Relaxed structures from a DFT study of these cases:
- the sublimation Ag2(C10H19N2)2(s) → Ag2(C10H19N2)2(g) (C10H19N2 has SMILES CC(C)(C)N=C1CCC(C)(C)[N-]1); molecular crystal, 2 formula units per primitive cell
- the sublimation 1/2 Ag2(C10H19N2)2(s) → AgC10H19N2(g) (C10H19N2 has SMILES CC(C)(C)N=C1CCC(C)(C)[N-]1); molecular crystal, 2 formula units per primitive cell
- solid Ag2(C10H19N2)2 (C10H19N2 has SMILES CC(C)(C)N=C1CCC(C)(C)[N-]1); molecular crystal, 2 formula units per primitive cell
- gaseous Ag2(C10H19N2)2 (C10H19N2 has SMILES CC(C)(C)N=C1CCC(C)(C)[N-]1); 2 formula units per primitive cell
- gaseous AgC10H19N2, the monomer of Ag2(C10H19N2)2 (C10H19N2 has SMILES CC(C)(C)N=C1CCC(C)(C)[N-]1); 2 formula units per primitive cell

They can include metastable forms, forms that only their symmetry keeps from distorting, and reference structures, such as a clean host or a free molecule. Many lattices were held, and may come from another functional.

The crystal (Ag2(C10H19N2)2), relaxed in rev-vdW-DF2 with the lattice free:
{"group": "P2_1/c", "cell": {"a": 10.005, "b": 9.546, "c": 12.029, "beta": 106.14}, "sites": [["Ag", "4e", 0.1332, 0.5319, 0.5096], ["C", "4e", 0.0245, 0.5697, 0.8286], ["C", "4e", 0.0967, 0.2271, 0.1353], ["C", "4e", 0.1161, 0.1437, 0.7135], ["C", "4e", 0.126, 0.6924, 0.8705], ["C", "4e", 0.1773, 0.7481, 0.271], ["C", "4e", 0.25, 0.652, 0.9716], ["C", "4e", 0.3472, 0.1784, 0.1595], ["C", "4e", 0.3861, 0.188, 0.6039], ["C", "4e", 0.3974, 0.1866, 0.2923], ["C", "4e", 0.4253, 0.0561, 0.1227], ["H", "4e", 0.0251, 0.5008, 0.9026], ["H", "4e", 0.0506, 0.5059, 0.7613], ["H", "4e", 0.0897, 0.7249, 0.1944], ["H", "4e", 0.1349, 0.1788, 0.8044], ["H", "4e", 0.2043, 0.0774, 0.7102], ["H", "4e", 0.2142, 0.6155, 0.0455], ["H", "4e", 0.2353, 0.6499, 0.2987], ["H", "4e", 0.2464, 0.6767, 0.7445], ["H", "4e", 0.3112, 0.5677, 0.9467], ["H", "4e", 0.3196, 0.7427, 0.0004], ["H", "4e", 0.3436, 0.1938, 0.5092], ["H", "4e", 0.3462, 0.0921, 0.6338], ["H", "4e", 0.3586, 0.2203, 0.8271], ["H", "4e", 0.3633, 0.0927, 0.3302], ["H", "4e", 0.3948, 0.0454, 0.0276], ["H", "4e", 0.4027, 0.5435, 0.6605], ["H", "4e", 0.4614, 0.574, 0.3479], ["H", "4e", 0.488, 0.6903, 0.1786], ["H", "4e", 0.4999, 0.6777, 0.8757], ["N", "4e", 0.0398, 0.7023, 0.4091], ["N", "4e", 0.1962, 0.1463, 0.1153]]}

A free molecule (2 Ag, 20 C, 38 H and 4 N atoms), relaxed in rev-vdW-DF2:
64
pbc="F F F"
H -4.403 0.786 -2.167
H -4.217 0.068 -3.784
H -3.636 -0.809 -2.339
H -3.167 2.866 -3.235
H -1.441 2.686 -3.646
H -2.702 2.036 -4.725
H -0.496 0.317 -4.005
H -1.414 -1.1 -3.409
H -1.987 -0.205 -4.843
H 4.403 -0.786 2.167
H 4.217 -0.068 3.784
H 3.636 0.809 2.339
H 3.167 -2.866 3.235
H 1.441 -2.686 3.646
H 2.702 -2.036 4.725
H 0.496 -0.317 4.005
H 1.414 1.1 3.409
H 1.987 0.205 4.843
H 2.906 -1.328 -2.854
H 1.304 -1.947 -3.338
H 2.74 -2.995 -3.486
H 0.927 -4.34 -0.453
H 1.438 -4.731 -2.122
H 0.082 -3.601 -1.833
H -2.906 1.328 2.854
H -1.304 1.947 3.338
H -2.74 2.995 3.486
H -0.927 4.34 0.453
H -1.438 4.731 2.122
H -0.082 3.601 1.833
H 2.626 -3.669 1.233
H 3.97 -2.52 1.289
H -2.626 3.669 -1.233
H -3.97 2.52 -1.289
H 4.162 -2.433 -1.113
H 3.673 -4.139 -0.93
H -4.162 2.433 1.113
H -3.673 4.139 0.93
C 2.025 -1.686 0.646
C -2.025 1.686 -0.646
N -1.645 0.887 -1.641
N 1.645 -0.887 1.641
N 1.492 -1.663 -0.584
N -1.492 1.663 0.584
Ag -0.079 -0.47 -1.252
Ag 0.079 0.47 1.252
C -3.734 0.186 -2.8
C -2.424 2.189 -3.671
C -1.507 -0.096 -3.857
C 3.734 -0.186 2.8
C 2.424 -2.189 3.671
C 1.507 0.096 3.857
C 2.261 -2.22 -2.865
C 1.068 -3.927 -1.464
C -2.261 2.22 2.865
C -1.068 3.927 1.464
C 3.075 -2.799 0.723
C -3.075 2.799 -0.723
C 3.363 -3.099 -0.745
C -3.363 3.099 0.745
C -2.341 0.826 -2.952
C 2.341 -0.826 2.952
C 2.039 -2.735 -1.444
C -2.039 2.735 1.444

A free molecule (1 Ag, 10 C, 19 H and 2 N atoms), relaxed in rev-vdW-DF2:
32
pbc="F F F"
H 0.09 0.819 -2.636
H -1.309 1.607 -3.406
H -1.373 -0.132 -2.994
H -0.013 2.645 -0.796
H -1.476 2.77 0.218
H -1.493 3.357 -1.469
H -3.569 1.46 -0.403
H -3.507 0.247 -1.709
H -3.447 1.99 -2.108
H 1.797 -3.328 0.285
H 1.171 -3.608 1.931
H 2.861 -3.083 1.704
H 1.089 0.03 2.923
H 2.368 -1.153 3.324
H 0.645 -1.614 3.443
H 1.234 1.365 0.731
H 1.476 0.895 -0.959
H 2.601 -1.152 -0.367
H 3.124 -0.179 1.031
Ag -2.195 -1.72 0.611
N -1.284 0.132 -0.307
C -0.082 -0.227 0.126
N 0.041 -1.361 0.815
C -1.009 0.853 -2.66
C -1.109 2.57 -0.801
C -3.125 1.227 -1.383
C 1.832 -2.969 1.325
C 1.376 -1.032 2.859
C 1.257 0.502 0.043
C 2.243 -0.58 0.505
C -1.593 1.184 -1.273
C 1.38 -1.512 1.398
